Relaxed structures: I4/m Ti4O5(100) on I41/amd HfSiO4(100)

3 cells of Ti4O5(100) on 2 of HfSiO4(100), with [010] along [010]; the film is strained by −0.5% and −4.1% in the plane and +3.2% along its normal. The learned potential PET-MAD placed the film on the substrate, for up to three pairs of terminations. DFT then relaxed up to 6 Å on each side of the interface, with the rest of the substrate held and the rest of the film rigid, and the same atoms of each slab alone.

The interface (24 Hf, 156 O, 24 Si and 48 Ti atoms), relaxed in r2SCAN+rVV10:
252
Lattice="0 6.557 0 -11.925 0 0 0 0 46.08" pbc="T T F"
O -6.214 0.001 6.706
O -0.252 0.001 6.706
O -7.203 3.277 6.706
O -1.241 3.277 6.706
O -8.563 1.182 7.76
O -2.6 1.182 7.76
O -10.816 2.094 7.758
O -4.853 2.094 7.758
Si -5.999 3.277 7.763
Si -0.037 3.277 7.763
O -10.817 4.462 7.757
O -4.854 4.462 7.757
O -8.564 5.371 7.757
O -2.601 5.371 7.757
Si -7.418 6.555 7.763
Si -1.455 6.555 7.763
Hf -8.875 3.277 7.94
Hf -2.912 3.277 7.94
Hf -10.506 6.556 7.94
Hf -4.543 6.556 7.94
O -6.978 3.279 9.112
O -1.015 3.279 9.112
O -6.438 6.555 9.111
O -0.475 6.555 9.111
O -9.338 3.279 9.959
O -3.375 3.279 9.959
O -10.043 6.555 9.96
O -4.08 6.555 9.96
Hf -5.984 0 11.163
Hf -0.022 0 11.163
O -7.882 1.214 11.175
O -1.919 1.214 11.175
O -11.498 2.063 11.175
O -5.535 2.063 11.175
Si -10.425 3.277 11.172
Hf -7.432 3.279 11.163
Si -4.463 3.277 11.172
Hf -1.469 3.279 11.163
O -11.497 4.492 11.176
O -5.534 4.492 11.176
O -7.881 5.342 11.175
O -1.919 5.342 11.175
Si -8.953 6.556 11.171
Si -2.991 6.556 11.171
O -10.021 0 12.386
O -4.058 0 12.386
O -9.358 3.279 12.386
O -3.395 3.279 12.386
O -6.376 0 13.238
O -0.414 0 13.238
O -7.039 3.279 13.238
O -1.077 3.279 13.238
Hf -10.434 0 14.452
Si -7.453 0 14.452
Hf -4.472 0 14.452
Si -1.491 0 14.452
O -8.53 1.213 14.452
O -2.567 1.213 14.452
O -10.848 2.065 14.452
O -4.886 2.065 14.452
Hf -8.944 3.279 14.452
Si -5.963 3.279 14.452
Hf -2.981 3.279 14.452
Si 0 3.279 14.452
O -10.848 4.492 14.452
O -4.886 4.492 14.452
O -8.53 5.344 14.452
O -2.567 5.344 14.452
O -6.376 0 15.665
O -0.414 0 15.665
O -7.039 3.279 15.665
O -1.077 3.279 15.665
O -10.021 0 16.517
O -4.058 0 16.517
O -9.358 3.279 16.517
O -3.395 3.279 16.517
Si -8.944 0 17.73
Hf -5.963 0 17.73
Si -2.981 0 17.73
Hf 0 0 17.73
O -7.867 1.213 17.73
O -1.904 1.213 17.73
O -11.511 2.065 17.73
O -5.549 2.065 17.73
Si -10.434 3.279 17.73
Hf -7.453 3.279 17.73
Si -4.472 3.279 17.73
Hf -1.491 3.279 17.73
O -11.511 4.492 17.73
O -5.549 4.492 17.73
O -7.867 5.344 17.73
O -1.904 5.344 17.73
O -10.021 0 18.943
O -4.058 0 18.943
O -9.358 3.279 18.943
O -3.395 3.279 18.943
O -6.376 0 19.795
O -0.414 0 19.795
O -7.039 3.279 19.795
O -1.077 3.279 19.795
Hf -10.439 0.002 20.995
Si -1.497 0.009 20.997
O -8.535 1.201 21.012
O -2.551 1.234 20.971
O -10.858 2.073 21.023
O -4.896 2.063 21.049
Hf -8.968 3.273 21.036
Si -5.979 3.271 21.02
Hf -2.991 3.281 21.047
Si -0.012 3.287 21.019
O -10.859 4.497 21.023
O -4.881 4.471 21.036
O -8.543 5.334 20.995
O -2.557 5.341 20.98
Si -7.461 6.54 21.003
Hf -4.48 6.55 20.981
O -0.432 0.036 22.226
O -7.097 3.254 22.197
O -1.075 3.324 22.243
O -6.386 6.481 22.208
O -3.938 0.035 22.951
O -10.034 6.535 23.056
O -3.369 3.244 23.238
O -9.402 3.289 23.169
O -5.655 4.392 24.097
O -7.811 1.138 24.206
O -1.773 5.332 24.233
Si -2.919 6.487 24.2
Hf -11.878 0.107 24.264
Si -9.004 0.062 24.313
O -5.549 1.975 24.315
O -11.55 2.178 24.251
Hf -7.486 3.184 24.277
Hf -1.467 3.245 24.346
Hf -5.914 6.477 24.26
Si -4.544 3.238 24.37
O -1.906 1.189 24.472
Si -10.37 3.295 24.492
O -8.117 5.273 24.521
O -11.401 4.582 24.626
O -4.061 6.301 25.284
O -10.117 0.442 25.427
O -9.194 3.127 25.637
O -3.776 3.355 25.797
O -6.306 5.931 26.162
Ti -0.349 4.786 26.714
Ti -8.185 5.027 26.785
O -10.276 5.143 27.014
Ti -4.311 5.19 26.975
O -2.258 5.31 26.955
O -0.367 0.659 27.199
O -8.276 0.5 27.449
Ti -10.238 0.502 27.568
O -4.309 0.619 27.629
Ti -8.203 2.64 27.656
Ti -6.31 0.4 27.766
Ti -2.332 0.516 27.806
Ti -4.355 2.714 27.792
Ti -0.358 2.576 27.93
O -10.23 2.407 28.245
O -6.291 2.411 28.424
O -2.388 2.47 28.36
Ti -10.271 4.37 28.771
Ti -6.3 4.46 28.8
Ti -2.317 4.464 28.776
O -8.295 4.328 28.916
O -0.331 4.436 28.926
O -4.308 4.417 29.003
O -10.277 6.367 29.443
O -6.339 6.378 29.616
O -2.266 6.387 29.573
O -0.323 1.926 30.117
O -8.29 1.911 30.188
O -4.316 1.921 30.192
Ti -10.255 1.634 30.301
Ti -6.309 1.698 30.388
Ti -2.327 1.704 30.372
O -10.281 3.795 30.809
O -6.3 3.829 30.85
O -2.317 3.821 30.824
Ti -8.28 3.78 31.037
Ti -4.312 3.79 31.051
Ti -0.336 3.764 31.057
Ti -10.272 5.896 31.401
Ti -6.304 5.866 31.502
Ti -2.31 5.881 31.476
O -8.299 5.762 31.745
O -0.322 5.757 31.748
O -4.305 5.771 31.751
Ti -0.33 1.304 32.147
Ti -8.28 1.288 32.172
Ti -4.306 1.293 32.175
O -10.267 1.181 32.411
O -6.292 1.181 32.411
O -2.317 1.181 32.411
O -8.284 3.179 32.942
O -4.309 3.179 32.942
O -0.334 3.179 32.942
O -10.276 5.186 33.485
O -6.301 5.186 33.485
O -2.326 5.186 33.485
Ti -8.289 5.036 33.775
Ti -4.314 5.036 33.775
Ti -0.339 5.036 33.775
O -8.281 0.584 34.178
O -4.306 0.584 34.178
O -0.331 0.584 34.178
Ti -10.268 0.485 34.427
Ti -6.293 0.485 34.427
Ti -2.317 0.485 34.427
Ti -8.285 2.678 34.849
Ti -4.31 2.678 34.849
Ti -0.335 2.678 34.849
O -10.272 2.518 35.091
O -6.297 2.518 35.091
O -2.322 2.518 35.091
Ti -10.264 4.619 35.517
Ti -6.289 4.619 35.517
Ti -2.314 4.619 35.517
O -8.277 4.53 35.818
O -4.302 4.53 35.818
O -0.327 4.53 35.818
O -10.268 6.499 36.317
O -6.293 6.499 36.317
O -2.318 6.499 36.317
Ti -10.272 1.773 37.127
Ti -6.297 1.773 37.127
Ti -2.322 1.773 37.127
O -8.285 2.064 37.05
O -4.31 2.064 37.05
O -0.335 2.064 37.05
O -10.27 3.964 37.583
O -6.295 3.964 37.583
O -2.32 3.964 37.583
Ti -8.282 4.025 37.974
Ti -4.307 4.025 37.974
Ti -0.332 4.025 37.974
Ti -10.272 6.006 38.162
Ti -6.297 6.006 38.162
Ti -2.322 6.006 38.162
O -8.282 5.908 38.603
O -4.307 5.908 38.603
O -0.332 5.908 38.603
Ti -8.284 1.371 38.94
Ti -4.309 1.371 38.94
Ti -0.334 1.371 38.94
O -10.27 1.187 39.185
O -6.295 1.187 39.185
O -2.32 1.187 39.185
O -8.286 3.159 39.516
O -4.311 3.159 39.516
O -0.336 3.159 39.516

The strained slab of I4/m Ti4O5(100) alone (60 O and 48 Ti atoms), relaxed in r2SCAN+rVV10:
108
Lattice="0 6.557 0 -11.925 0 0 0 0 25.92" pbc="T T F"
O -10.156 5.141 6.507
O -6.181 5.141 6.507
O -2.206 5.141 6.507
Ti -8.168 5.041 6.868
Ti -4.194 5.041 6.868
Ti -0.218 5.041 6.868
O -8.168 0.633 7.07
O -4.193 0.633 7.07
O -0.218 0.633 7.07
Ti -10.155 0.355 7.513
Ti -6.18 0.355 7.513
Ti -2.205 0.355 7.513
Ti -8.168 2.45 7.91
Ti -4.192 2.45 7.91
Ti -0.217 2.45 7.91
O -10.155 2.429 8.192
O -6.181 2.429 8.192
O -2.205 2.429 8.192
Ti -10.155 4.595 8.559
Ti -6.18 4.595 8.559
Ti -2.205 4.595 8.559
O -8.168 4.392 8.804
O -4.193 4.392 8.804
O -0.218 4.392 8.804
O -10.156 6.461 9.418
O -6.181 6.461 9.418
O -2.206 6.461 9.418
O -8.168 1.961 10.01
O -4.193 1.961 10.01
O -0.218 1.961 10.01
Ti -10.156 1.745 10.249
Ti -6.181 1.745 10.249
Ti -2.206 1.745 10.249
O -10.155 3.893 10.63
O -6.18 3.893 10.63
O -2.205 3.893 10.63
Ti -8.167 3.8 10.928
Ti -4.192 3.8 10.928
Ti -0.217 3.8 10.928
Ti -10.156 5.945 11.328
Ti -6.181 5.945 11.328
Ti -2.206 5.945 11.328
O -8.169 5.809 11.628
O -4.194 5.809 11.628
O -0.219 5.809 11.628
Ti -8.164 1.365 12.033
Ti -4.189 1.365 12.033
Ti -0.214 1.365 12.033
O -10.15 1.247 12.296
O -6.175 1.247 12.296
O -2.2 1.247 12.296
O -8.168 3.246 12.827
O -4.193 3.246 12.827
O -0.218 3.246 12.827
O -10.16 5.252 13.37
O -6.185 5.252 13.37
O -2.21 5.252 13.37
Ti -8.173 5.102 13.66
Ti -4.198 5.102 13.66
Ti -0.223 5.102 13.66
O -8.165 0.65 14.063
O -4.19 0.65 14.063
O -0.215 0.65 14.063
Ti -10.151 0.551 14.312
Ti -6.176 0.551 14.312
Ti -2.201 0.551 14.312
Ti -8.169 2.744 14.734
Ti -4.194 2.744 14.734
Ti -0.219 2.744 14.734
O -10.155 2.584 14.976
O -6.18 2.584 14.976
O -2.205 2.584 14.976
Ti -10.148 4.685 15.402
Ti -6.173 4.685 15.402
Ti -2.198 4.685 15.402
O -8.161 4.596 15.703
O -4.186 4.596 15.703
O -0.211 4.596 15.703
O -10.151 0.008 16.202
O -6.176 0.008 16.202
O -2.201 0.008 16.202
O -8.168 2.13 16.935
O -4.193 2.13 16.935
O -0.218 2.13 16.935
Ti -10.155 1.839 17.012
Ti -6.18 1.839 17.012
Ti -2.205 1.839 17.012
O -10.153 4.031 17.468
O -6.178 4.031 17.468
O -2.203 4.031 17.468
Ti -8.165 4.091 17.859
Ti -4.19 4.091 17.859
Ti -0.215 4.091 17.859
Ti -10.155 6.072 18.047
Ti -6.181 6.072 18.047
Ti -2.205 6.072 18.047
O -8.166 5.974 18.488
O -4.191 5.974 18.488
O -0.216 5.974 18.488
Ti -8.168 1.438 18.825
Ti -4.193 1.438 18.825
Ti -0.218 1.438 18.825
O -10.154 1.253 19.07
O -6.179 1.253 19.07
O -2.204 1.253 19.07
O -8.17 3.226 19.401
O -4.195 3.226 19.401
O -0.22 3.226 19.401

The interface (24 Hf, 156 O, 24 Si and 48 Ti atoms), relaxed in r2SCAN+rVV10:
252
Lattice="0 6.557 0 -11.925 0 0 0 0 46.08" pbc="T T F"
O -6.214 0.001 6.58
O -0.252 0.001 6.58
O -7.203 3.277 6.581
O -1.241 3.277 6.581
O -8.563 1.182 7.634
O -2.6 1.182 7.634
O -10.816 2.094 7.632
O -4.853 2.094 7.632
Si -5.999 3.277 7.637
Si -0.037 3.277 7.637
O -10.817 4.462 7.631
O -4.854 4.462 7.631
O -8.564 5.371 7.632
O -2.601 5.371 7.632
Si -7.418 6.555 7.638
Si -1.455 6.555 7.638
Hf -8.875 3.277 7.814
Hf -2.912 3.277 7.814
Hf -10.506 6.556 7.814
Hf -4.543 6.556 7.814
O -6.978 3.279 8.986
O -1.015 3.279 8.986
O -6.438 6.555 8.986
O -0.475 6.555 8.986
O -9.338 3.279 9.833
O -3.375 3.279 9.833
O -10.043 6.555 9.834
O -4.08 6.555 9.834
Hf -5.984 0 11.037
Hf -0.022 0 11.037
O -7.882 1.214 11.049
O -1.919 1.214 11.049
O -11.498 2.063 11.05
O -5.535 2.063 11.05
Si -10.425 3.277 11.046
Hf -7.432 3.279 11.037
Si -4.463 3.277 11.046
Hf -1.469 3.279 11.037
O -11.497 4.492 11.05
O -5.534 4.492 11.05
O -7.881 5.342 11.049
O -1.919 5.342 11.049
Si -8.953 6.556 11.045
Si -2.991 6.556 11.045
O -10.021 0 12.261
O -4.058 0 12.261
O -9.358 3.279 12.261
O -3.395 3.279 12.261
O -6.376 0 13.113
O -0.414 0 13.113
O -7.039 3.279 13.113
O -1.077 3.279 13.113
Hf -10.434 0 14.326
Si -7.453 0 14.326
Hf -4.472 0 14.326
Si -1.491 0 14.326
O -8.53 1.213 14.326
O -2.567 1.213 14.326
O -10.848 2.065 14.326
O -4.886 2.065 14.326
Hf -8.944 3.279 14.326
Si -5.963 3.279 14.326
Hf -2.981 3.279 14.326
Si 0 3.279 14.326
O -10.848 4.492 14.326
O -4.886 4.492 14.326
O -8.53 5.344 14.326
O -2.567 5.344 14.326
O -6.376 0 15.539
O -0.414 0 15.539
O -7.039 3.279 15.539
O -1.077 3.279 15.539
O -10.021 0 16.391
O -4.058 0 16.391
O -9.358 3.279 16.391
O -3.395 3.279 16.391
Si -8.944 0 17.604
Hf -5.963 0 17.604
Si -2.981 0 17.604
Hf 0 0 17.604
O -7.867 1.213 17.604
O -1.904 1.213 17.604
O -11.511 2.065 17.604
O -5.549 2.065 17.604
Si -10.434 3.279 17.604
Hf -7.453 3.279 17.604
Si -4.472 3.279 17.604
Hf -1.491 3.279 17.604
O -11.511 4.492 17.604
O -5.549 4.492 17.604
O -7.867 5.344 17.604
O -1.904 5.344 17.604
O -10.021 0 18.818
O -4.058 0 18.818
O -9.358 3.279 18.818
O -3.395 3.279 18.818
O -6.376 0 19.67
O -0.414 0 19.67
O -7.039 3.279 19.67
O -1.077 3.279 19.67
Hf -10.419 0.003 20.895
Si -7.46 0 20.879
Hf -4.474 0.001 20.866
Si -1.491 0.005 20.869
O -8.523 1.219 20.879
O -2.581 1.204 20.864
O -10.841 2.063 20.865
O -4.915 2.066 20.899
Hf -8.959 3.279 20.908
Si -5.986 3.29 20.901
Hf -2.977 3.275 20.875
Si -0.005 3.267 20.894
O -10.857 4.489 20.912
O -4.905 4.501 20.875
O -8.54 5.349 20.881
O -2.551 5.338 20.884
O -6.415 0.005 22.12
O -0.391 0.025 22.064
O -1.067 3.204 22.11
O -7.084 3.332 22.106
O -3.428 3.311 22.896
O -4.058 6.507 22.919
O -9.96 0.046 23.008
O -9.413 3.188 23.011
O -5.657 2.044 23.961
O -1.861 1.128 24.061
Si -4.536 3.206 24.069
O -11.603 4.403 24.1
Hf -0.006 6.443 24.102
Si -2.983 6.513 24.137
Hf -5.931 6.554 24.123
Hf -1.58 3.21 24.208
Hf -7.504 3.349 24.241
O -5.515 4.501 24.171
O -1.953 5.273 24.228
Si -10.452 3.28 24.272
O -7.84 5.425 24.261
Si -9.025 0.001 24.36
O -11.463 2.006 24.537
O -7.936 1.228 24.607
O -4.044 0.1 25.347
O -3.499 2.921 25.267
O -9.362 3.527 25.43
O -10.274 6.391 25.404
O -6.866 3.293 26.168
Ti -11.273 1.19 26.711
Ti -3.39 1.504 26.782
O -1.414 1.198 26.924
Ti -7.348 1.543 26.958
O -9.276 1.38 27.079
O -5.337 1.404 27.065
O -11.3 3.097 27.479
Ti -1.303 3.314 27.499
Ti -9.335 3.393 27.539
Ti -5.449 3.409 27.601
O -3.373 3.223 27.745
O -1.321 5.135 28.038
O -9.263 5.212 28.078
O -5.397 5.232 28.096
O -11.312 0.67 28.729
O -3.341 0.693 28.717
Ti -1.377 0.275 28.793
O -7.32 0.723 28.805
Ti -9.31 0.349 28.885
Ti -5.316 0.365 28.882
O -1.368 2.465 29.411
O -9.312 2.519 29.477
O -5.319 2.503 29.503
Ti -11.287 2.636 29.529
Ti -3.343 2.596 29.637
Ti -7.332 2.66 29.55
Ti -1.376 4.54 29.993
Ti -9.319 4.573 30.004
Ti -5.373 4.565 30.009
O -11.312 4.517 30.311
O -3.369 4.502 30.34
O -7.345 4.542 30.356
Ti -11.307 0.021 30.74
Ti -3.363 6.551 30.722
Ti -7.346 0.04 30.783
O -1.369 6.447 30.902
O -9.329 6.464 30.949
O -5.358 6.456 30.935
O -11.319 1.881 31.471
O -7.326 1.893 31.489
O -3.348 1.859 31.511
O -9.326 3.914 32.092
O -5.349 3.91 32.093
O -1.372 3.91 32.087
Ti -11.314 3.692 32.321
Ti -7.337 3.696 32.336
Ti -3.359 3.709 32.332
O -11.312 5.881 32.759
O -7.337 5.881 32.759
O -3.362 5.881 32.759
Ti -9.324 5.764 33.029
Ti -5.349 5.764 33.029
Ti -1.374 5.764 33.029
Ti -11.319 1.362 33.416
Ti -7.344 1.362 33.416
Ti -3.369 1.362 33.416
O -9.331 1.234 33.697
O -5.356 1.234 33.697
O -1.381 1.234 33.697
Ti -9.322 3.336 34.095
Ti -5.347 3.336 34.095
Ti -1.372 3.336 34.095
O -11.31 3.199 34.391
O -7.335 3.199 34.391
O -3.36 3.199 34.391
O -9.327 5.17 34.959
O -5.351 5.17 34.959
O -1.377 5.17 34.959
Ti -9.328 0.44 35.612
Ti -5.353 0.44 35.612
Ti -1.378 0.44 35.612
O -11.316 0.679 35.581
O -7.341 0.679 35.581
O -3.366 0.679 35.581
O -9.327 2.548 36.133
O -5.352 2.548 36.133
O -1.377 2.548 36.133
Ti -11.315 2.624 36.44
Ti -7.34 2.624 36.44
Ti -3.365 2.624 36.44
O -11.31 4.613 36.891
O -7.335 4.613 36.891
O -3.36 4.613 36.891
Ti -9.323 4.485 37.001
Ti -5.348 4.485 37.001
Ti -1.373 4.485 37.001
Ti -11.309 0.017 37.646
O -9.321 0.005 37.563
Ti -7.334 0.017 37.646
O -5.346 0.005 37.563
Ti -3.359 0.017 37.646
O -1.371 0.005 37.563
O -11.318 1.797 38.283
O -7.343 1.797 38.283
O -3.368 1.797 38.283
Ti -11.32 3.642 38.747
Ti -7.345 3.642 38.747
Ti -3.37 3.642 38.747
O -9.333 3.733 39.076
O -5.358 3.733 39.076
O -1.383 3.733 39.076
Ti -9.331 5.673 39.308
Ti -5.356 5.673 39.308
Ti -1.381 5.673 39.308
O -11.315 5.69 39.578
O -7.34 5.69 39.578
O -3.365 5.69 39.578

The strained slab of I4/m Ti4O5(100) alone (60 O and 48 Ti atoms), relaxed in r2SCAN+rVV10:
108
Lattice="0 6.557 0 -11.925 0 0 0 0 25.92" pbc="T T F"
O -9.28 1.645 6.695
O -5.305 1.645 6.695
O -1.33 1.645 6.696
Ti -11.268 1.669 6.873
Ti -7.293 1.669 6.874
Ti -3.318 1.669 6.873
O -11.268 3.606 7.002
O -7.292 3.606 7.003
O -3.317 3.607 7.001
Ti -9.28 3.74 7.413
Ti -5.304 3.74 7.413
Ti -1.33 3.74 7.413
O -9.28 5.542 7.88
O -5.304 5.542 7.88
O -1.33 5.542 7.88
O -11.267 0.716 8.605
Ti -9.279 0.723 8.634
O -7.292 0.716 8.605
Ti -5.304 0.722 8.635
O -3.317 0.717 8.605
Ti -1.329 0.721 8.635
Ti -11.268 2.807 9.112
Ti -7.294 2.807 9.112
Ti -3.318 2.808 9.112
O -9.281 2.743 9.26
O -5.306 2.744 9.259
O -1.331 2.744 9.259
Ti -9.28 4.751 9.732
Ti -5.305 4.753 9.733
Ti -1.33 4.753 9.733
O -11.268 4.743 10.046
O -7.293 4.743 10.046
O -3.318 4.743 10.047
Ti -11.269 0.29 10.577
Ti -7.293 0.29 10.576
Ti -3.318 0.289 10.577
O -9.28 0.107 10.656
O -5.305 0.108 10.657
O -1.33 0.108 10.658
O -11.268 2.133 11.182
O -7.294 2.133 11.182
O -3.318 2.133 11.182
O -9.281 4.135 11.834
O -5.306 4.135 11.834
O -1.331 4.135 11.834
Ti -11.268 3.903 12.065
Ti -7.293 3.904 12.065
Ti -3.318 3.903 12.065
O -11.267 6.096 12.501
O -7.292 6.096 12.501
O -3.317 6.096 12.501
Ti -9.278 5.979 12.772
Ti -5.303 5.979 12.772
Ti -1.328 5.979 12.772
Ti -11.273 1.577 13.159
Ti -7.298 1.577 13.159
Ti -3.323 1.577 13.159
O -9.286 1.449 13.439
O -5.311 1.449 13.439
O -1.336 1.449 13.439
Ti -9.277 3.551 13.837
Ti -5.301 3.551 13.837
Ti -1.326 3.551 13.837
O -11.265 3.414 14.133
O -7.29 3.414 14.133
O -3.315 3.414 14.133
O -9.281 5.385 14.702
O -5.306 5.385 14.702
O -1.331 5.385 14.702
O -11.27 0.894 15.324
O -7.295 0.894 15.324
O -3.32 0.894 15.324
Ti -9.283 0.655 15.355
Ti -5.308 0.655 15.355
Ti -1.333 0.655 15.355
O -9.282 2.763 15.875
O -5.307 2.763 15.875
O -1.332 2.763 15.875
Ti -11.269 2.839 16.183
Ti -7.294 2.839 16.183
Ti -3.319 2.839 16.183
O -11.264 4.828 16.634
O -7.29 4.828 16.634
O -3.314 4.828 16.634
Ti -9.278 4.7 16.744
Ti -5.303 4.7 16.744
Ti -1.328 4.7 16.744
O -9.275 0.221 17.305
O -5.3 0.221 17.305
O -1.325 0.221 17.305
Ti -11.264 0.232 17.388
Ti -7.289 0.232 17.388
Ti -3.314 0.232 17.388
O -11.273 2.012 18.026
O -7.298 2.012 18.026
O -3.323 2.012 18.026
Ti -11.275 3.857 18.49
Ti -7.3 3.857 18.49
Ti -3.325 3.857 18.49
O -9.288 3.948 18.819
O -5.313 3.948 18.819
O -1.338 3.948 18.819
Ti -9.286 5.888 19.05
Ti -5.311 5.888 19.05
Ti -1.336 5.888 19.05
O -11.27 5.905 19.32
O -7.295 5.905 19.32
O -3.32 5.905 19.32

The interface (24 Hf, 156 O, 24 Si and 48 Ti atoms), relaxed in r2SCAN+rVV10:
252
Lattice="0 6.557 0 -11.925 0 0 0 0 48" pbc="T T F"
O -6.214 0.001 7.371
O -0.252 0.001 7.371
O -7.203 3.277 7.371
O -1.241 3.277 7.371
O -8.563 1.182 8.424
O -2.6 1.182 8.424
O -10.816 2.094 8.422
O -4.853 2.094 8.422
Si -5.999 3.277 8.427
Si -0.037 3.277 8.427
O -10.817 4.462 8.422
O -4.854 4.462 8.422
O -8.564 5.371 8.422
O -2.601 5.371 8.422
Si -7.418 6.555 8.428
Si -1.455 6.555 8.428
Hf -8.875 3.277 8.605
Hf -2.912 3.277 8.605
Hf -10.506 6.556 8.604
Hf -4.543 6.556 8.604
O -6.978 3.279 9.777
O -1.015 3.279 9.777
O -6.438 6.555 9.776
O -0.475 6.555 9.776
O -9.338 3.279 10.624
O -3.375 3.279 10.624
O -10.043 6.555 10.625
O -4.08 6.555 10.625
Hf -5.984 0 11.828
Hf -0.022 0 11.828
O -7.882 1.214 11.839
O -1.919 1.214 11.839
O -11.498 2.063 11.84
O -5.535 2.063 11.84
Si -10.425 3.277 11.837
Hf -7.432 3.279 11.828
Si -4.463 3.277 11.837
Hf -1.469 3.279 11.828
O -11.497 4.492 11.84
O -5.534 4.492 11.84
O -7.881 5.342 11.839
O -1.919 5.342 11.839
Si -8.953 6.556 11.836
Si -2.991 6.556 11.836
O -10.021 0 13.051
O -4.058 0 13.051
O -9.358 3.279 13.051
O -3.395 3.279 13.051
O -6.376 0 13.903
O -0.414 0 13.903
O -7.039 3.279 13.903
O -1.077 3.279 13.903
Hf -10.434 0 15.116
Si -7.453 0 15.116
Hf -4.472 0 15.116
Si -1.491 0 15.116
O -8.53 1.213 15.116
O -2.567 1.213 15.116
O -10.848 2.065 15.116
O -4.886 2.065 15.116
Hf -8.944 3.279 15.116
Si -5.963 3.279 15.116
Hf -2.981 3.279 15.116
Si 0 3.279 15.116
O -10.848 4.492 15.116
O -4.886 4.492 15.116
O -8.53 5.344 15.116
O -2.567 5.344 15.116
O -6.376 0 16.33
O -0.414 0 16.33
O -7.039 3.279 16.33
O -1.077 3.279 16.33
O -10.021 0 17.182
O -4.058 0 17.182
O -9.358 3.279 17.182
O -3.395 3.279 17.182
Si -8.944 0 18.395
Hf -5.963 0 18.395
Si -2.981 0 18.395
Hf 0 0 18.395
O -7.867 1.213 18.395
O -1.904 1.213 18.395
O -11.511 2.065 18.395
O -5.549 2.065 18.395
Si -10.434 3.279 18.395
Hf -7.453 3.279 18.395
Si -4.472 3.279 18.395
Hf -1.491 3.279 18.395
O -11.511 4.492 18.395
O -5.549 4.492 18.395
O -7.867 5.344 18.395
O -1.904 5.344 18.395
O -10.021 0 19.608
O -4.058 0 19.608
O -9.358 3.279 19.608
O -3.395 3.279 19.608
O -6.376 0 20.46
O -0.414 0 20.46
O -7.039 3.279 20.46
O -1.077 3.279 20.46
Si -1.501 0.017 21.647
Hf -10.41 0.017 21.66
Si -7.453 0.02 21.674
Hf -4.479 0.018 21.66
O -8.52 1.238 21.67
O -2.567 1.233 21.66
O -10.851 2.082 21.706
O -4.923 2.08 21.682
Si -11.921 3.297 21.658
Hf -8.942 3.302 21.737
Si -5.997 3.305 21.713
Hf -3.018 3.297 21.659
O -10.851 4.511 21.681
O -4.915 4.52 21.655
O -8.529 5.367 21.665
O -2.572 5.364 21.672
O -0.384 0.012 22.836
O -1.108 3.309 22.845
O -6.411 0.015 22.92
O -7.049 3.338 22.955
O -9.963 0.052 23.743
O -4.044 0.086 23.718
O -3.478 3.342 23.672
O -9.38 3.364 23.818
Hf -0.018 0.033 24.829
O -1.819 1.219 24.846
Hf -1.512 3.32 24.834
Hf -5.898 0.118 24.931
Si -2.957 0.071 24.93
Si -4.41 3.351 25.034
O -11.537 4.531 24.968
O -1.895 5.397 24.951
Si -9.029 0.122 25.082
O -7.87 1.277 25.082
O -11.583 2.152 25.052
O -5.577 2.188 25.143
Si -10.428 3.322 25.091
O -5.463 4.615 25.055
Hf -7.504 3.361 25.187
O -7.919 5.472 25.298
O -3.152 3.137 26.014
O -10.304 0.139 26.113
O -3.991 0.192 26.146
O -9.326 3.185 26.257
O -7.005 3.93 27.219
Ti -7.197 5.793 27.531
O -11.309 4.538 27.689
O -3.515 4.604 27.853
O -1.344 6.537 27.957
O -5.532 0.015 28.103
Ti -10.985 6.39 28.085
Ti -3.487 6.436 28.116
O -8.927 6.468 28.114
O -11.25 1.777 28.584
O -3.359 1.799 28.71
O -7.291 1.895 28.773
Ti -1.349 1.694 28.922
Ti -9.223 1.77 28.911
Ti -5.388 1.769 29.025
Ti -11.257 3.691 29.227
Ti -7.26 3.857 29.166
Ti -3.343 3.696 29.34
O -9.249 3.795 29.585
O -1.336 3.763 29.609
O -5.341 3.778 29.688
Ti -9.293 5.924 30.036
Ti -1.352 5.947 29.958
O -11.307 5.674 30.12
Ti -5.362 5.873 30.055
O -3.316 5.721 30.177
O -7.323 5.65 30.342
O -9.288 1.21 30.805
O -1.319 1.208 30.825
O -5.306 1.174 30.861
O -11.261 3.198 31.362
O -7.304 3.206 31.401
O -3.337 3.205 31.397
Ti -9.27 3.067 31.631
Ti -1.327 3.081 31.643
Ti -5.341 3.055 31.666
O -1.337 5.194 32.027
O -9.319 5.179 32.056
O -5.308 5.168 32.089
Ti -11.292 5.033 32.331
Ti -7.313 5.063 32.331
Ti -3.32 5.069 32.334
Ti -9.293 0.657 32.728
Ti -1.343 0.666 32.745
Ti -5.328 0.642 32.769
O -11.279 0.534 33.019
O -7.317 0.543 33.027
O -3.332 0.544 33.022
Ti -11.278 2.662 33.408
Ti -7.303 2.662 33.408
Ti -3.328 2.662 33.408
O -9.291 2.524 33.704
O -5.316 2.524 33.704
O -1.341 2.524 33.704
O -11.283 4.523 34.235
O -7.308 4.523 34.235
O -3.333 4.523 34.235
O -9.3 6.53 34.778
O -5.325 6.53 34.778
O -1.35 6.53 34.778
Ti -11.288 6.38 35.068
Ti -7.313 6.38 35.068
Ti -3.338 6.38 35.068
O -11.28 1.959 35.482
O -7.305 1.959 35.482
O -3.33 1.959 35.482
Ti -9.292 1.823 35.742
Ti -5.317 1.823 35.742
Ti -1.342 1.823 35.742
Ti -11.283 4.011 36.143
Ti -7.308 4.011 36.143
Ti -3.333 4.011 36.143
O -9.295 3.882 36.396
O -5.32 3.882 36.396
O -1.345 3.882 36.396
Ti -9.29 5.998 36.823
Ti -5.315 5.998 36.823
Ti -1.34 5.998 36.823
O -11.278 5.859 37.088
O -7.303 5.859 37.088
O -3.328 5.859 37.088
O -9.296 1.323 37.643
O -5.321 1.323 37.643
O -1.346 1.323 37.643
O -11.282 3.356 38.214
O -7.307 3.356 38.214
O -3.332 3.356 38.214
Ti -9.295 3.219 38.489
Ti -5.32 3.219 38.489
Ti -1.345 3.219 38.489
O -9.295 5.342 38.947
O -5.32 5.342 38.947
O -1.345 5.342 38.947
Ti -11.283 5.289 39.109
Ti -7.308 5.289 39.109
Ti -3.333 5.289 39.109
Ti -9.296 0.841 39.495
Ti -5.321 0.841 39.495
Ti -1.345 0.841 39.495
O -11.283 0.604 39.914
O -7.308 0.604 39.914
O -3.333 0.604 39.914
Ti -11.286 2.704 40.162
Ti -7.311 2.704 40.162
Ti -3.336 2.704 40.162
O -9.296 2.568 40.555
O -5.321 2.568 40.555
O -1.346 2.568 40.555
